Relaxed structures from a DFT study of interstitial Mo at the 90° Shockley partial in Si (Fd-3m)

They can include metastable forms and reference structures, such as a clean host or a free molecule. Learned potentials proposed many of the starting structures, and made any amorphous part.

The defect in the dipole's cell (MoSi576, charge +1, net moment 1 μB), relaxed in r2SCAN:
577
Lattice="18.8602 -18.9094 0.0129 21.0645 18.9094 -0.0214 0 0 15.3992" pbc="T T T"
Si 19.641 -16.149 0.018
Si 21.829 -15.348 0.019
Si 15.072 -12.994 0.014
Si 21.737 -12.991 0.015
Si 17.293 -12.201 0.017
Si 23.922 -12.162 0.014
Si 10.549 -9.865 0.016
Si 17.261 -9.836 0.013
Si 23.897 -9.821 0.011
Si 19.486 -9.051 0.013
Si 19.512 -6.691 0.014
Si 26.123 -6.702 0.013
Si 8.26 -5.884 0.01
Si 15.069 -5.896 0.006
Si 21.737 -5.899 0.016
Si 28.38 -3.583 0.038
Si 15.168 -3.529 0.005
Si 21.852 -3.541 0.008
Si 3.683 -2.757 0.019
Si 17.441 -2.755 0.006
Si 24.089 -2.75 0.002
Si 17.737 -0.406 0.014
Si 1.084 0.398 0.029
Si 19.974 0.4 -0.004
Si 20.259 2.749 0.007
Si 34.017 2.709 0.013
Si 7.338 2.789 0.002
Si 13.744 2.893 0.019
Si 29.33 3.431 0.046
Si 22.508 3.545 0.007
Si 15.954 3.602 0.009
Si 36.227 3.551 0.003
Si 29.362 5.829 0.021
Si 16.018 5.936 0.012
Si 22.618 5.903 0.004
Si 31.609 6.643 -0.002
Si 18.227 6.71 0.004
Si 24.862 6.678 0.006
Si 24.894 9.045 0.003
Si 11.641 9.055 -0.003
Si 18.251 9.056 0.005
Si 13.849 9.806 0.025
Si 20.459 9.849 -0.002
Si 27.129 9.827 0.013
Si 20.428 12.204 -0.003
Si 27.104 12.203 0.001
Si 22.636 12.996 -0.005
Si 22.54 15.354 -0.008
Si 18.11 16.138 -0.014
Si 28.33 -5.92 0.051
Si 30.59 -2.861 0.142
Si 3.349 -0.398 0.081
Si 7.629 0.427 0.072
Si 13.844 12.142 0.103
Si 13.348 0.611 0.264
Si 31.138 -0.613 0.661
Si 11.134 0.615 1.255
Si 33.342 -0.604 1.658
Si 11.72 -3.424 1.806
Si 10.577 2.867 1.761
Si 16.325 -16.144 1.941
Si 18.526 -15.343 1.944
Si 18.423 -12.987 1.939
Si 25.022 -12.961 1.925
Si 13.897 -12.254 1.938
Si 20.63 -12.197 1.938
Si 13.893 -9.862 1.93
Si 20.596 -9.842 1.934
Si 27.184 -9.823 1.912
Si 16.132 -9.062 1.94
Si 29.401 -9.098 1.93
Si 9.432 -9.041 1.942
Si 22.804 -9.042 1.937
Si 29.395 -6.779 1.949
Si 16.164 -6.685 1.943
Si 22.828 -6.692 1.936
Si 9.436 -6.637 1.93
Si 18.41 -5.906 1.941
Si 25.042 -5.908 1.933
Si 11.687 -5.824 1.869
Si 25.138 -3.556 1.93
Si 4.836 -3.535 1.948
Si 18.518 -3.543 1.941
Si 33.75 -2.893 1.923
Si 14.057 -2.701 1.909
Si 20.769 -2.75 1.931
Si 21.04 -0.398 1.917
Si 27.606 -0.425 1.889
Si 23.308 0.394 1.87
Si 37.71 0.405 1.912
Si 23.618 2.742 1.92
Si 4.075 2.76 1.934
Si 16.967 2.756 1.939
Si 32.733 3.387 1.929
Si 19.193 3.547 1.934
Si 25.911 3.493 1.918
Si 6.226 3.607 1.906
Si 12.711 3.728 1.923
Si 32.721 5.802 1.92
Si 19.298 5.902 1.93
Si 25.988 5.869 1.921
Si 12.734 6.035 1.935
Si 14.95 6.734 1.936
Si 21.522 6.698 1.929
Si 8.34 6.765 1.865
Si 28.268 9.028 1.937
Si 14.959 9.061 1.949
Si 21.557 9.057 1.927
Si 17.156 9.847 1.928
Si 23.782 9.846 1.925
Si 17.121 12.19 1.927
Si 23.759 12.211 1.923
Si 19.313 12.991 1.92
Si 25.982 13.008 1.926
Si 19.214 15.341 1.912
Si 21.4 16.144 1.914
Si 21.082 18.503 1.924
Si 31.581 -6.003 2.036
Si 27.352 -2.781 1.961
Si 7.059 -2.706 1.956
Si 14.529 -0.372 2.011
Si 4.48 0.414 2
Si 16.746 0.402 1.963
Si 30.385 2.645 2.028
Si 28.25 6.629 1.959
Si 31.576 -3.681 2.08
Si 6.793 -0.34 2.107
Si 29.805 0.338 2.32
Si 11.233 -0.342 3.463
Si 34.253 0.339 3.675
Si 9.467 3.682 3.696
Si 26.086 -9.07 3.842
Si 12.776 -9.031 3.847
Si 12.791 -6.631 3.825
Si 24.072 -2.756 3.849
Si 10.659 -2.649 3.754
Si 24.291 -0.402 3.826
Si 36.566 -0.415 3.782
Si 1.104 0.405 3.844
Si 26.508 0.375 3.779
Si 33.987 2.705 3.826
Si 13.684 2.783 3.83
Si 22.522 3.542 3.846
Si 36.211 3.533 3.835
Si 22.629 5.905 3.848
Si 9.449 6.006 3.766
Si 24.876 6.684 3.844
Si 18.24 9.038 3.85
Si 24.911 9.06 3.845
Si 20.416 12.194 3.845
Si 27.149 12.251 3.846
Si 22.623 12.986 3.844
Si 22.521 15.342 3.839
Si 18.111 16.149 3.835
Si 19.647 -16.145 3.868
Si 21.833 -15.342 3.87
Si 15.065 -13.01 3.858
Si 21.733 -12.992 3.863
Si 17.288 -12.213 3.861
Si 23.925 -12.195 3.859
Si 10.548 -9.871 3.862
Si 23.888 -9.852 3.857
Si 17.262 -9.848 3.859
Si 19.487 -9.06 3.859
Si 19.519 -6.7 3.859
Si 26.087 -6.743 3.854
Si 28.3 -6.038 3.864
Si 15.052 -5.869 3.864
Si 21.743 -5.903 3.859
Si 8.324 -5.804 3.864
Si 28.331 -3.732 3.861
Si 34.82 -3.608 3.875
Si 15.128 -3.492 3.87
Si 21.847 -3.548 3.853
Si 8.311 -3.389 3.854
Si 3.657 -2.766 3.863
Si 17.422 -2.742 3.867
Si 3.336 -0.406 3.869
Si 17.721 -0.393 3.923
Si 13.429 0.426 3.903
Si 19.991 0.398 3.875
Si 20.271 2.75 3.856
Si 26.984 2.701 3.877
Si 7.294 2.892 3.857
Si 15.901 3.554 3.859
Si 29.357 5.82 3.914
Si 15.993 5.907 3.862
Si 31.608 6.634 3.853
Si 18.209 6.688 3.853
Si 11.64 6.772 3.855
Si 11.637 9.092 3.863
Si 13.855 9.812 3.877
Si 20.447 9.839 3.851
Si 27.151 9.859 3.854
Si 13.849 12.133 3.904
Si 16.023 12.96 3.859
Si 30.462 -2.863 4.015
Si 29.323 3.421 3.977
Si 7.704 0.603 4.124
Si 29.907 -0.614 4.529
Si 9.907 0.607 5.125
Si 27.693 -0.61 5.522
Si 10.445 2.852 5.629
Si 11.71 -3.435 5.739
Si 33.415 -0.427 5.711
Si 37.699 0.397 5.701
Si 8.355 6.747 5.716
Si 21.104 18.511 5.74
Si 16.301 -16.153 5.784
Si 18.509 -15.355 5.791
Si 18.413 -12.997 5.79
Si 25.022 -12.945 5.797
Si 13.94 -12.206 5.782
Si 20.622 -12.207 5.789
Si 20.586 -9.852 5.787
Si 13.915 -9.83 5.77
Si 27.192 -9.83 5.761
Si 22.794 -9.059 5.781
Si 29.396 -9.065 5.799
Si 9.43 -9.048 5.789
Si 16.15 -9.047 5.782
Si 16.177 -6.68 5.778
Si 22.815 -6.713 5.785
Si 29.391 -6.744 5.809
Si 9.434 -6.646 5.785
Si 31.589 -5.991 5.815
Si 18.421 -5.904 5.78
Si 25.027 -5.941 5.779
Si 11.681 -5.832 5.763
Si 4.82 -3.552 5.779
Si 25.087 -3.606 5.779
Si 18.532 -3.546 5.781
Si 27.293 -2.891 5.758
Si 33.709 -2.788 5.778
Si 7.029 -2.709 5.77
Si 14.018 -2.695 5.819
Si 20.783 -2.749 5.781
Si 21.062 -0.4 5.791
Si 4.319 0.408 5.821
Si 16.586 0.407 5.846
Si 23.3 0.406 5.773
Si 16.954 2.749 5.785
Si 4.079 2.772 5.783
Si 23.599 2.755 5.781
Si 19.188 3.54 5.777
Si 25.873 3.528 5.781
Si 32.858 3.509 5.784
Si 6.235 3.63 5.801
Si 12.657 3.585 5.757
Si 12.701 5.931 5.766
Si 19.296 5.899 5.777
Si 25.973 5.894 5.78
Si 32.784 5.882 5.773
Si 14.914 6.695 5.788
Si 21.524 6.689 5.774
Si 28.23 6.662 5.809
Si 14.939 9.036 5.799
Si 21.557 9.049 5.773
Si 28.259 9.048 5.786
Si 17.147 9.815 5.777
Si 23.782 9.834 5.772
Si 17.129 12.156 5.765
Si 23.753 12.199 5.766
Si 19.312 12.99 5.769
Si 25.974 12.993 5.769
Si 19.219 15.347 5.762
Si 21.407 16.148 5.764
Si 31.585 -3.672 5.882
Si 6.527 -0.374 5.883
Si 14.264 -0.334 5.948
Si 30.635 2.68 5.886
Si 31.23 0.372 6.175
Si 9.813 -0.374 7.309
Si 26.773 0.334 7.538
Si 10.409 -2.682 7.596
Si 24.45 -0.406 7.64
Si 34.522 0.376 7.596
Si 9.464 3.675 7.589
Si 9.44 5.999 7.644
Si 19.641 -16.148 7.717
Si 21.83 -15.347 7.719
Si 15.072 -12.994 7.713
Si 21.738 -12.99 7.714
Si 17.293 -12.201 7.716
Si 23.923 -12.161 7.713
Si 10.549 -9.865 7.716
Si 17.261 -9.836 7.712
Si 23.899 -9.819 7.709
Si 12.785 -9.052 7.697
Si 19.487 -9.051 7.711
Si 26.107 -9.037 7.687
Si 12.814 -6.667 7.675
Si 19.512 -6.691 7.71
Si 26.133 -6.699 7.701
Si 8.26 -5.884 7.709
Si 15.069 -5.896 7.705
Si 21.738 -5.898 7.704
Si 28.344 -5.914 7.729
Si 28.384 -3.577 7.713
Si 34.817 -3.63 7.675
Si 8.186 -3.51 7.698
Si 15.168 -3.53 7.705
Si 21.854 -3.54 7.711
Si 3.683 -2.756 7.718
Si 17.441 -2.755 7.705
Si 24.09 -2.748 7.702
Si 17.737 -0.406 7.713
Si 36.73 -0.407 7.66
Si 1.084 0.398 7.727
Si 19.974 0.4 7.694
Si 20.259 2.749 7.706
Si 27.025 2.694 7.667
Si 34.018 2.709 7.71
Si 7.339 2.791 7.702
Si 13.744 2.894 7.717
Si 29.333 3.43 7.744
Si 22.509 3.545 7.705
Si 15.953 3.602 7.707
Si 36.227 3.551 7.702
Si 29.363 5.828 7.721
Si 16.018 5.937 7.708
Si 22.618 5.903 7.704
Si 31.61 6.643 7.697
Si 11.644 6.742 7.688
Si 18.227 6.71 7.703
Si 24.862 6.678 7.706
Si 24.894 9.045 7.702
Si 11.637 9.066 7.698
Si 18.251 9.057 7.705
Si 13.846 9.815 7.731
Si 20.459 9.85 7.698
Si 27.129 9.827 7.713
Si 13.85 12.154 7.697
Si 20.428 12.205 7.693
Si 27.104 12.203 7.7
Si 16.043 12.949 7.686
Si 22.636 12.996 7.693
Si 22.54 15.355 7.69
Si 18.113 16.138 7.685
Si 30.593 -2.857 7.838
Si 3.349 -0.397 7.779
Si 7.63 0.428 7.771
Si 13.348 0.612 7.963
Si 31.14 -0.618 8.36
Si 11.134 0.615 8.955
Si 33.35 -0.609 9.353
Si 11.72 -3.425 9.505
Si 10.577 2.866 9.46
Si 16.326 -16.143 9.639
Si 18.527 -15.343 9.643
Si 18.423 -12.987 9.638
Si 25.024 -12.958 9.624
Si 13.898 -12.254 9.637
Si 20.63 -12.197 9.637
Si 13.893 -9.862 9.629
Si 20.596 -9.842 9.634
Si 27.188 -9.817 9.608
Si 16.132 -9.062 9.639
Si 29.409 -9.096 9.645
Si 9.431 -9.042 9.642
Si 22.804 -9.042 9.633
Si 29.373 -6.775 9.646
Si 16.165 -6.686 9.641
Si 22.817 -6.692 9.627
Si 9.435 -6.637 9.63
Si 18.411 -5.906 9.638
Si 25.028 -5.896 9.602
Si 11.687 -5.824 9.569
Si 4.835 -3.535 9.647
Si 18.517 -3.542 9.641
Si 25.146 -3.549 9.632
Si 33.778 -2.894 9.628
Si 27.371 -2.785 9.643
Si 14.057 -2.701 9.608
Si 20.768 -2.75 9.631
Si 21.042 -0.398 9.613
Si 27.608 -0.425 9.585
Si 23.312 0.393 9.561
Si 37.713 0.406 9.611
Si 23.619 2.741 9.618
Si 4.076 2.762 9.633
Si 16.967 2.755 9.637
Si 32.736 3.386 9.627
Si 19.193 3.546 9.633
Si 25.913 3.49 9.615
Si 6.227 3.608 9.605
Si 12.712 3.727 9.622
Si 32.722 5.802 9.619
Si 19.299 5.901 9.629
Si 25.989 5.868 9.621
Si 12.736 6.034 9.631
Si 14.952 6.731 9.633
Si 21.522 6.698 9.628
Si 8.343 6.768 9.565
Si 28.268 9.028 9.637
Si 14.961 9.058 9.645
Si 21.558 9.057 9.626
Si 17.157 9.847 9.631
Si 23.782 9.846 9.625
Si 17.129 12.19 9.626
Si 23.758 12.211 9.622
Si 19.32 12.99 9.619
Si 25.981 13.008 9.625
Si 19.22 15.341 9.609
Si 21.404 16.145 9.613
Si 21.084 18.504 9.624
Si 31.662 -6.058 9.674
Si 7.059 -2.706 9.655
Si 14.529 -0.373 9.71
Si 4.48 0.415 9.7
Si 16.746 0.401 9.661
Si 30.389 2.643 9.727
Si 28.251 6.628 9.659
Si 31.581 -3.607 9.793
Si 6.792 -0.34 9.806
Si 29.805 0.335 10.02
Si 11.233 -0.342 11.162
Si 34.255 0.335 11.372
Si 9.467 3.68 11.396
Si 26.089 -9.08 11.543
Si 12.776 -9.031 11.546
Si 12.791 -6.631 11.524
Si 28.332 -3.736 11.548
Si 24.074 -2.756 11.549
Si 10.659 -2.649 11.453
Si 24.283 -0.402 11.523
Si 36.571 -0.412 11.482
Si 1.105 0.406 11.544
Si 26.499 0.372 11.472
Si 33.988 2.703 11.525
Si 13.685 2.781 11.528
Si 22.522 3.541 11.544
Si 36.212 3.532 11.534
Si 22.629 5.905 11.547
Si 9.447 6.004 11.466
Si 24.876 6.683 11.543
Si 24.911 9.059 11.545
Si 20.419 12.194 11.546
Si 27.148 12.251 11.546
Si 22.625 12.986 11.545
Si 22.522 15.342 11.539
Si 18.128 16.154 11.534
Si 19.648 -16.145 11.568
Si 21.834 -15.342 11.57
Si 15.064 -13.01 11.557
Si 21.732 -12.991 11.562
Si 17.288 -12.213 11.561
Si 23.926 -12.196 11.559
Si 10.548 -9.871 11.562
Si 23.883 -9.853 11.557
Si 17.262 -9.848 11.559
Si 19.487 -9.06 11.559
Si 19.517 -6.7 11.557
Si 25.991 -6.749 11.552
Si 28.196 -6.104 11.585
Si 15.053 -5.869 11.564
Si 21.741 -5.902 11.557
Si 8.323 -5.804 11.563
Mo 30.5 -5.234 11.61
Si 34.84 -3.602 11.576
Si 15.127 -3.492 11.57
Si 21.847 -3.548 11.552
Si 8.311 -3.389 11.554
Si 3.658 -2.766 11.563
Si 17.42 -2.742 11.567
Si 3.336 -0.406 11.569
Si 17.721 -0.393 11.622
Si 13.43 0.424 11.601
Si 19.992 0.398 11.572
Si 20.271 2.749 11.555
Si 26.984 2.699 11.576
Si 7.293 2.891 11.557
Si 15.902 3.552 11.557
Si 29.357 5.82 11.613
Si 15.995 5.903 11.559
Si 31.608 6.634 11.553
Si 18.21 6.687 11.553
Si 11.642 6.759 11.555
Si 18.242 9.036 11.55
Si 11.639 9.076 11.563
Si 13.854 9.784 11.578
Si 20.449 9.838 11.551
Si 27.151 9.859 11.554
Si 13.905 12.097 11.611
Si 16.05 12.973 11.562
Si 30.531 -2.739 11.7
Si 29.323 3.418 11.674
Si 7.703 0.601 11.823
Si 29.841 -0.559 12.267
Si 9.906 0.606 12.824
Si 27.647 -0.608 13.242
Si 10.444 2.849 13.329
Si 11.71 -3.435 13.439
Si 33.417 -0.429 13.408
Si 37.7 0.398 13.403
Si 8.355 6.744 13.416
Si 21.105 18.511 13.441
Si 16.301 -16.153 13.485
Si 18.509 -15.356 13.491
Si 18.412 -12.997 13.489
Si 25.02 -12.946 13.498
Si 13.941 -12.207 13.482
Si 20.621 -12.208 13.489
Si 20.584 -9.853 13.487
Si 13.914 -9.831 13.47
Si 27.194 -9.832 13.466
Si 22.793 -9.061 13.484
Si 29.405 -9.082 13.493
Si 9.43 -9.048 13.488
Si 16.15 -9.048 13.481
Si 29.346 -6.767 13.536
Si 16.178 -6.681 13.478
Si 22.798 -6.715 13.49
Si 9.434 -6.647 13.485
Si 18.422 -5.904 13.482
Si 25.004 -5.934 13.506
Si 11.681 -5.832 13.463
Si 4.82 -3.552 13.479
Si 25.093 -3.603 13.476
Si 18.531 -3.546 13.479
Si 27.313 -2.906 13.468
Si 33.728 -2.786 13.469
Si 7.029 -2.709 13.47
Si 14.017 -2.695 13.518
Si 20.781 -2.749 13.48
Si 21.059 -0.4 13.491
Si 4.318 0.408 13.521
Si 16.587 0.407 13.546
Si 23.296 0.406 13.473
Si 16.954 2.749 13.485
Si 4.078 2.772 13.483
Si 23.597 2.755 13.48
Si 19.189 3.539 13.477
Si 25.871 3.528 13.48
Si 32.861 3.507 13.483
Si 6.235 3.628 13.501
Si 12.658 3.58 13.456
Si 12.704 5.924 13.467
Si 19.297 5.898 13.477
Si 25.972 5.894 13.478
Si 32.784 5.881 13.473
Si 14.918 6.687 13.487
Si 21.524 6.688 13.473
Si 28.229 6.662 13.508
Si 14.944 9.025 13.501
Si 21.558 9.048 13.473
Si 28.259 9.048 13.486
Si 17.148 9.815 13.474
Si 23.783 9.834 13.471
Si 17.134 12.156 13.471
Si 23.753 12.199 13.467
Si 19.317 12.989 13.471
Si 25.974 12.993 13.469
Si 19.223 15.346 13.465
Si 21.41 16.148 13.466
Si 31.641 -6.045 13.59
Si 31.604 -3.656 13.584
Si 6.527 -0.375 13.583
Si 14.265 -0.334 13.647
Si 30.634 2.683 13.587
Si 31.235 0.374 13.886
Si 9.813 -0.374 15.009
Si 10.409 -2.682 15.296
Si 24.436 -0.406 15.347
Si 26.75 0.339 15.255
Si 34.517 0.375 15.298
Si 9.463 3.673 15.288
Si 9.439 5.995 15.343
Si 12.785 -9.052 15.397
Si 26.105 -9.041 15.39
Si 12.814 -6.667 15.374
Si 34.812 -3.629 15.38
Si 8.186 -3.51 15.398
Si 36.726 -0.408 15.359
Si 27.02 2.698 15.368
Si 11.644 6.733 15.386
Si 16.033 12.948 15.381
